Relaxed structures: amorphous Ta59Y41 oxide

A learned potential made each cell by melting and quenching, and DFT then relaxed it at 0 K.

A cell of the glass, with its volume free (O67Ta19Y13), relaxed in r2SCAN+rVV10:
99
Lattice="10.9586 0 0 0 10.9586 0 0 0 10.9586" pbc="T T T"
Y 9.396 6.884 0.117
Ta 3.27 3.657 0.285
O 1.875 5.029 0.251
O 2.967 9.891 0.31
O 7.04 6.66 0.554
O 9.421 0.51 0.786
O 4.638 0.773 0.863
O 4.543 5.325 1.025
Ta 1.372 8.805 1.01
Y 8.973 3.244 1.113
O 6.83 4.037 1.42
Ta 6.078 1.921 1.451
O 9.538 5.248 1.488
O 0.189 7.372 1.484
Y 4.931 9.483 1.494
Y 2.548 0.85 1.719
O 0.842 10.406 1.778
O 6.701 10.893 1.848
O 2.925 3.168 2.029
Ta 6.167 5.804 1.959
O 8.764 8.853 2.035
Ta 8.602 10.716 2.232
Y 0.541 5.286 2.283
O 2.676 8.046 2.312
O 7.848 1.9 2.601
O 5.267 7.534 2.592
O 10.654 3.076 2.672
O 5.288 2.46 3.064
O 3.792 10.523 3.155
O 2.387 5.382 3.536
O 7.382 5.942 3.456
Ta 3.584 6.84 3.469
O 9.879 0.325 3.602
O 1.779 1.482 3.663
O 4.982 5.318 3.862
Y 8.749 7.668 3.935
Ta 0.019 1.823 4.032
Y 3.521 3.431 4.224
O 10.168 5.733 4.252
O 7.731 9.646 4.404
O 10.644 8.514 4.65
Y 6.998 2.286 4.662
O 5.775 0.474 4.872
Ta 3.807 10.742 4.99
O 3.588 7.478 5.141
O 9.302 2.364 5.275
O 0.572 3.373 5.288
Ta 6.41 5.564 5.26
O 7.881 4.372 5.435
Ta 9.882 4.406 5.492
O 2.15 9.91 5.506
O 3.381 1.478 5.582
O 7.101 7.216 5.64
O 5.436 3.438 5.717
O 0.307 0.791 5.919
Ta 0.257 9.676 5.899
Ta 6.863 10.213 5.929
O 4.976 9.516 5.986
O 2.966 4.049 6.361
O 9.378 10.272 6.491
O 7.491 1.035 6.576
O 5.236 5.663 6.826
Ta 9.505 1.2 6.964
Y 1.818 2.254 7.115
O 10.068 5.109 7.144
Y 4.415 7.691 7.211
Ta 4.494 3.813 7.425
O 0.531 8.746 7.491
O 6.857 9.218 7.591
O 8.671 2.943 7.873
O 2.385 7.036 8.002
O 10.854 2.015 8.093
O 3.753 2.233 8.163
O 6.203 3.441 8.46
O 1.176 4.137 8.505
O 3.649 9.307 8.535
O 1.719 0.004 8.746
O 5.9 0.652 8.687
O 8.867 0.592 8.795
Ta 7.266 1.816 8.902
Ta 10.073 4.064 8.941
Ta 1.814 8.958 8.916
O 5.879 6.966 9.015
O 3.727 4.785 9.231
Ta 1.845 5.748 9.337
Ta 6.815 8.557 9.341
Y 3.916 0.396 9.605
O 10.855 5.895 9.604
O 8.52 4.787 9.849
O 8.557 8.414 9.807
Y 10.84 0.676 10.019
Y 6.196 4.973 10.055
O 2.031 7.564 10.35
O 0.394 9.392 10.295
O 10.411 2.916 10.425
O 5.77 9.547 10.482
O 2.395 2.014 10.694
O 7.394 2.05 10.757
O 5.051 3.028 10.945

A cell of the glass, with its volume free (O67Ta19Y13), relaxed in r2SCAN+rVV10:
99
Lattice="10.8799 0 0 0 10.8799 0 0 0 10.8799" pbc="T T T"
Y 8.721 7.539 0.096
O 1.44 9.946 0.091
O 5.302 10.862 0.21
O 6.061 7.093 0.357
O 7.358 9.276 0.398
O 5.365 2.724 0.489
O 9.573 3.753 0.728
O 2.612 4.108 0.821
Y 6.572 4.538 0.781
O 3.682 9.123 0.851
O 10.32 1.237 1.062
O 7.506 1.447 1.199
Ta 5.61 8.856 1.168
O 10.454 7.767 1.484
O 3.586 1.073 1.746
Ta 5.499 1.383 1.776
Y 1.468 2.133 2.02
Y 1.567 8.682 1.984
Ta 8.927 2.474 2.054
O 8.219 6.578 2.054
O 2.385 6.68 2.103
O 5.009 5.126 2.2
Ta 3.122 5.053 2.395
O 6.207 10.431 2.473
O 7.689 3.785 2.56
O 1.124 0.139 2.837
O 5.428 8.052 2.826
Ta 9.781 7.336 3.229
O 8.611 0.825 3.414
O 10.296 2.555 3.443
O 2.18 3.652 3.367
Y 6.56 6.219 3.463
O 8.346 8.795 3.484
O 5.744 2.031 3.569
O 2.769 9.343 3.725
O 10.529 5.746 3.824
O 0.221 8.548 3.933
Ta 7.396 10.27 3.976
O 3.483 5.497 4.497
Ta 1.46 10.475 4.61
O 8.242 6.525 4.891
O 5.809 4.455 4.966
O 5.803 10.146 5.004
Ta 9.499 1.598 5.106
Y 4.226 8.725 5.095
O 2.151 1.294 5.16
O 8.204 3.146 5.18
O 5.863 7.197 5.341
O 10.492 10.772 5.336
Ta 6.327 2.683 5.359
O 7.562 0.816 5.537
Y 1.985 3.818 5.533
Y 9.593 4.939 5.631
O 10.783 2.938 5.862
Ta 4.53 5.681 6.083
O 7.795 9.119 6.082
O 5.147 1.373 6.266
O 2.426 9.822 6.308
O 0.7 5.36 6.614
O 3.517 7.192 6.562
Ta 7.514 7.304 6.609
Ta 6.387 10.67 6.987
O 9.417 1.33 7.055
O 3.62 4.409 7.065
O 9.27 6.674 7.128
Y 3.117 0.948 7.264
O 6.374 3.334 7.252
O 5.003 9.515 7.301
O 6.155 5.961 7.379
Y 9.895 9.979 7.494
O 1.794 2.712 7.552
O 9.304 3.948 7.834
Ta 10.79 2.491 7.887
O 0.483 8.256 7.92
Ta 0.279 6.395 8.164
Y 2.802 8.451 8.178
O 7.875 10.309 8.158
O 0.618 0.568 8.372
O 6.147 1.003 8.628
O 7.361 7.751 8.58
Ta 5.791 2.892 8.945
O 1.991 6.293 8.922
O 3.967 2.376 8.989
O 3.293 10.5 9.065
O 4.489 7.593 9.236
O 0.386 3.908 9.29
Ta 5.974 6.582 9.295
Y 2.635 4.104 9.428
O 9.764 1.945 9.57
O 5.191 4.763 9.615
O 10.089 6.087 9.733
Ta 9.24 4.198 9.767
O 7.484 3.135 9.9
O 9.751 9.974 9.957
O 7.78 5.572 10.108
Y 7.672 0.272 10.155
Ta 0.123 0.473 10.339
O 1.874 1.472 10.706
Ta 3.242 0 10.872
